Relaxed crystal structures

RaS2O7 (C2/c), relaxed in r2SCAN+rVV10:
{"group": "C2/c", "cell": {"a": 6.99, "b": 13.283, "c": 7.087, "beta": 101.79}, "sites": [["Ra", "4e", 0.5, 0.1787, 0.25], ["S", "8f", 0.2215, 0.4141, 0.3021], ["O", "4e", 0, 0.4644, 0.25], ["O", "8f", 0.331, 0.5054, 0.3223], ["O", "8f", 0.2267, 0.3541, 0.4736], ["O", "8f", 0.2355, 0.3501, 0.1364]]}

CdS2O7 (C2/c), relaxed in r2SCAN+rVV10:
{"group": "C2/c", "cell": {"a": 6.633, "b": 17.804, "c": 5.397, "beta": 111.88}, "sites": [["Cd", "4e", 0.5, 0.2228, 0.25], ["S", "8f", 0.2386, 0.371, 0.375], ["O", "4e", 0, 0.4109, 0.25], ["O", "8f", 0.3848, 0.4315, 0.4254], ["O", "8f", 0.2402, 0.3284, 0.6068], ["O", "8f", 0.2425, 0.3177, 0.1617]]}

ZnSO4 (I-42m), relaxed in r2SCAN+rVV10:
{"group": "I-42m", "cell": {"a": 4.239, "c": 7.299}, "sites": [["S", "2a", 0, 0, 0], ["Zn", "2b", 0, 0, 0.5], ["O", "8i", 0.2007, 0.2007, 0.1186]]}

Lu2(SO4)3 (C2), relaxed in r2SCAN+rVV10:
{"group": "C2", "cell": {"a": 8.992, "b": 5.473, "c": 10.611, "beta": 108.13}, "sites": [["Lu", "4c", 0.3344, 0.25, 0.2365], ["S", "2a", 0, -0.0342, 0], ["S", "4c", 0.2426, 0.6984, 0.3249], ["O", "4c", 0.108, 0.1232, 0.1014], ["O", "4c", 0.9104, 0.811, 0.0636], ["O", "4c", 0.3184, 0.4884, 0.408], ["O", "4c", 0.2384, 0.6268, 0.188], ["O", "4c", 0.0835, 0.7348, 0.3326], ["O", "4c", 0.3316, 0.9271, 0.3619]]}

Sb2(SO4)3 (C2), relaxed in r2SCAN+rVV10:
{"group": "C2", "cell": {"a": 8.531, "b": 5.01, "c": 11.724, "beta": 102.51}, "sites": [["Sb", "4c", 0.3344, 0.25, 0.2015], ["S", "2a", 0, 0.0838, 0], ["S", "4c", 0.2432, 0.6848, 0.3255], ["O", "4c", 0.0723, 0.2567, 0.0996], ["O", "4c", 0.8739, 0.9092, 0.0302], ["O", "4c", 0.227, 0.3975, 0.3536], ["O", "4c", 0.3025, 0.6533, 0.2086], ["O", "4c", 0.0851, 0.8261, 0.2922], ["O", "4c", 0.3546, 0.8413, 0.4062]]}

TeSO5 (P21), relaxed in r2SCAN+rVV10:
{"group": "P2_1", "cell": {"a": 6.544, "b": 5.248, "c": 6.135, "beta": 114.39}, "sites": [["Te", "2a", 0.2145, 0, 0.1021], ["S", "2a", 0.3244, -0.0295, 0.66], ["O", "2a", 0.05, 0.3081, 0.0843], ["O", "2a", 0.1458, 0.9243, 0.4122], ["O", "2a", 0.2116, 0.1405, 0.7784], ["O", "2a", 0.5125, 0.1009, 0.6417], ["O", "2a", 0.3835, 0.7347, 0.7995]]}

Sb2O(SO4)2 (C2), relaxed in r2SCAN+rVV10:
{"group": "C2", "cell": {"a": 11.854, "b": 5.821, "c": 7.712, "beta": 127.92}, "sites": [["Sb", "4c", 0.0331, 0, 0.2524], ["S", "4c", 0.219, 0.6655, 0.1553], ["O", "2a", 0, 0.1363, 0], ["O", "4c", 0.2182, 0.8395, 0.2986], ["O", "4c", 0.0837, 0.7058, 0.9189], ["O", "4c", 0.3417, 0.718, 0.1573], ["O", "4c", 0.2224, 0.4368, 0.2265]]}

Lu(IO3)(SO4) (P-1), relaxed in r2SCAN+rVV10:
{"group": "P-1", "cell": {"a": 5.501, "b": 5.784, "c": 9.958, "alpha": 87.07, "beta": 90.56, "gamma": 116.42}, "sites": [["Lu", "2i", 0.4949, 0.2337, 0.138], ["S", "2i", -0.0063, 0.7415, 0.1115], ["I", "2i", 0.4105, 0.6817, 0.3914], ["O", "2i", 0.9418, 0.5082, 0.1963], ["O", "2i", 0.0347, 0.9638, 0.1886], ["O", "2i", 0.7557, 0.6612, 0.0212], ["O", "2i", 0.2533, 0.8305, 0.0308], ["O", "2i", 0.439, 0.5071, 0.253], ["O", "2i", 0.5385, 1.002, 0.305], ["O", "2i", 0.716, 0.7388, 0.4811]]}

BaSO3 (P21/m), relaxed in r2SCAN+rVV10:
{"group": "P2_1/m", "cell": {"a": 4.639, "b": 5.467, "c": 6.936, "beta": 114.38}, "sites": [["Ba", "2e", 0.3853, 0.25, 0.7264], ["S", "2e", 0.0958, 0.25, 0.1736], ["O", "2e", 0.3959, 0.25, 0.1308], ["O", "4f", 0.1371, 0.0286, 0.3185]]}
